Relaxed structures: Fm-3m Ag(110) on Fm-3m SrF2(110)

2 cells of Ag(110) on 1 of SrF2(110), with [001] along [1-10]; the film is strained by +0.0% and +0.0% in the plane and +0.2% along its normal. The learned potential PET-MAD placed the film on the substrate, for up to three pairs of terminations. DFT then relaxed up to 6 Å on each side of the interface, with the rest of the substrate held and the rest of the film rigid, and the same atoms of each slab alone.

The interface (Ag16F18Sr9), relaxed in r2SCAN+rVV10:
43
Lattice="4.0827 0 0 0 5.7739 0 0 0 43.2" pbc="T T F"
F 2.042 1.354 7.292
F 2.042 4.419 7.285
Sr 0 0 7.42
Sr 2.04 2.887 9.244
F 0.001 1.447 9.332
F 0.001 4.326 9.33
F 2.042 1.446 11.335
F 2.042 4.326 11.333
Sr 4.082 0 11.368
F 0 1.444 13.39
Sr 2.041 2.887 13.39
F 0 4.33 13.39
Sr 0 0 15.431
F 2.041 1.444 15.431
F 2.041 4.33 15.431
F 0 1.444 17.473
Sr 2.041 2.887 17.473
F 0 4.33 17.473
Sr 0.001 0.001 19.495
F 2.042 1.444 19.512
F 2.042 4.331 19.512
F 0.002 1.446 21.531
F 0.002 4.33 21.531
Sr 2.043 2.889 21.577
Sr 0.003 0.002 23.49
F 2.044 1.385 23.539
F 2.044 4.394 23.539
Ag 2.053 1.482 26.023
Ag 2.052 4.335 26.027
Ag 0.011 0.023 27.322
Ag 0.011 2.909 27.355
Ag 2.053 1.468 28.839
Ag 2.053 4.358 28.84
Ag 0.012 0.027 30.269
Ag 0.012 2.914 30.278
Ag 2.054 1.47 31.74
Ag 2.054 4.357 31.74
Ag 0.011 0.029 33.163
Ag 0.011 2.917 33.163
Ag 2.051 1.471 34.664
Ag 2.051 4.358 34.664
Ag 0.008 0.027 35.987
Ag 0.008 2.914 35.987

The strained slab of Fm-3m Ag(110) alone (Ag16), relaxed in r2SCAN+rVV10:
16
Lattice="4.0827 0 0 0 5.7739 0 0 0 23.04" pbc="T T F"
Ag 2.057 1.472 6.549
Ag 2.057 4.36 6.548
Ag 0.018 0.03 7.873
Ag 0.017 2.917 7.872
Ag 2.06 1.478 9.377
Ag 2.061 4.365 9.375
Ag 0.02 0.032 10.795
Ag 0.02 2.92 10.795
Ag 2.062 1.473 12.245
Ag 2.062 4.36 12.245
Ag 0.019 0.032 13.669
Ag 0.019 2.919 13.669
Ag 2.059 1.474 15.169
Ag 2.059 4.361 15.169
Ag 0.016 0.03 16.492
Ag 0.016 2.917 16.492
